Computed properties of Fe5Al2 (R-3m)

The starting structure is a guess, made by putting other elements into another crystal's structure, and relaxing or resizing it with learned potentials.

VASP relaxed the cell in PBEsol, with PBE PAW potentials (Al, Fe), a 500 eV cutoff, Gaussian smearing of 0.1 eV. That geometry also served for mBEEF (VASP) and r2SCAN (VASP). A copy was also relaxed with the machine-learned potential SevenNet-0.

Computing times, on virtual CPUs of a shared Intel Xeon server
Method | k-points | One run
PBEsol (VASP) | 10×10×10 | not given
mBEEF (VASP) | 10×10×10 | not given
r2SCAN (VASP) | 10×10×10 | not given
SevenNet-0 | n/a | under 1 s on 1 CPU
PBEsol+DMFT (w2dynamics) | 10×10×10 | 15 min on 8 CPUs
One run is the wall time to compute the 7-atom cell from scratch, at fixed geometry with those k-points, plus any analysis of its bands, orbitals and charges, which differs between methods. DMFT's k-points and times are for primitive cells, which can have fewer atoms, and one run covers its bands and all the iterations of its loop.

mBEEF is a meta-GGA that was fitted to molecules, solids and adsorption together. The density of states is a broadened average over interpolated bands, and can be 20% or more from the value at the Fermi level itself. The spins were started parallel, and another order may lie lower.

The crystal is trigonal (R-3m). Its primitive cell in extended XYZ format, in Å:
7
Lattice="-4.0182 0 0 2.0091 -3.4798 0 2.0091 1.1599 5.7938" pbc="T T T"
Al -2.009 -1.16 1.586
Al 2.009 -1.16 4.208
Fe 0 0 0
Fe 0 0 2.576
Fe 0 -2.32 3.218
Fe 0 0 4.962
Fe 0 -2.32 0.832

At 0 K, SevenNet-0 finds no imaginary vibration in a supercell of 56 atoms.

Formation energy (eV/atom): PBEsol gives −0.221, SevenNet-0 gives −0.263
Spin moment per atom (μB): PBEsol gives 1.43, mBEEF gives 1.62, r2SCAN gives 1.65
Volume per atom (Å³): PBEsol gives 11.57, SevenNet-0 gives 11.97
Bulk modulus (GPa): SevenNet-0 gives 141
Density of states at E_F (states/eV per atom): PBEsol gives 0.68, mBEEF gives 0.66, r2SCAN gives 0.63

It has no band gap in PBEsol, and the states at the Fermi level are mainly Fe d. Dynamical mean-field theory (PBEsol+DMFT in w2dynamics; U = 6.6 eV and J = 0.82 eV on Fe d) describes the paramagnet at 600 K. Such results depend on U and J. The paramagnet is a metal whose carriers scatter off the localised d electrons of Fe, so no mass enhancement is given. It has unscreened d moments of up to 2.2 μB.